Relaxed point defects in Zr4Ag7O12 (P31m)

Each is one defect in a periodic cell, named by the atoms that it adds and removes. Nearby atoms may have rearranged, and its site needn't be the most stable one. Unless it was free, the lattice is the bulk crystal's, which may come from another functional.

One O vacancy (Ag21O35Zr12), relaxed in r2SCAN:
68
Lattice="-8.6784 -5.0105 0 8.6784 -5.0105 0 17.3568 0 12.8604" pbc="T T T"
O -1.139 -8.058 1.172
O 4.65 -8.028 1.227
O 1.743 -7.014 1.216
O -6.332 -5.01 1.215
O -0.6 -5.01 1.184
O 5.17 -5.01 1.169
O 1.743 -3.007 1.216
O -1.139 -1.963 1.172
O 4.65 -1.993 1.227
Ag -2.897 -5.01 1.539
Ag 2.836 -5.01 1.517
Ag 8.771 -5.01 1.549
Ag 7.477 -7.052 3.238
Ag -0.449 -5.01 3.246
Ag 5.228 -5.01 3.235
Ag 7.477 -2.969 3.238
Ag 4.615 -7.98 3.32
Ag 1.69 -7.227 3.282
Ag 1.69 -2.794 3.282
Ag 4.615 -2.041 3.32
Ag 11.32 -5.01 3.407
O 10.292 -7.6 5.306
O 7.415 -7.16 5.261
O -0.28 -5.01 5.264
O 5.309 -5.01 5.265
O 7.415 -2.861 5.261
O 10.292 -2.421 5.306
O 4.484 -7.948 5.362
O 4.484 -2.073 5.362
Zr 5.815 -6.649 6.445
Zr 5.815 -3.372 6.445
Zr 8.634 -8.347 6.486
Zr 8.634 -1.674 6.486
Zr 11.607 -6.903 6.708
Zr 11.607 -3.118 6.708
O 11.864 -5.01 7.393
O 6.952 -7.941 7.63
O 6.382 -5.01 7.594
O 6.952 -2.08 7.63
O 12.774 -8.152 7.704
O 17.766 -5.01 7.654
O 12.774 -1.868 7.704
O 9.867 -7.237 7.753
O 9.867 -2.784 7.753
Ag 11.992 -5.01 9.573
Ag 12.726 -8.121 9.747
Ag 15.613 -7.027 9.676
Ag 6.432 -5.01 9.65
Ag 17.866 -5.01 9.685
Ag 15.613 -2.994 9.676
Ag 12.726 -1.9 9.747
Ag 9.822 -7.093 9.766
Ag 9.822 -2.928 9.766
O 15.633 -7.031 11.747
O 12.078 -5.01 11.692
O 23.693 -5.01 11.729
O 15.633 -2.99 11.747
O 12.729 -8.001 11.791
O 18.513 -8.028 11.805
O 17.921 -5.01 11.751
O 12.729 -2.02 11.791
O 18.513 -1.993 11.805
Zr 14.47 -8.359 12.837
Zr 17.352 -6.682 12.841
Zr 17.352 -3.339 12.841
Zr 14.47 -1.662 12.837
Zr 11.58 -6.66 12.855
Zr 11.58 -3.361 12.855
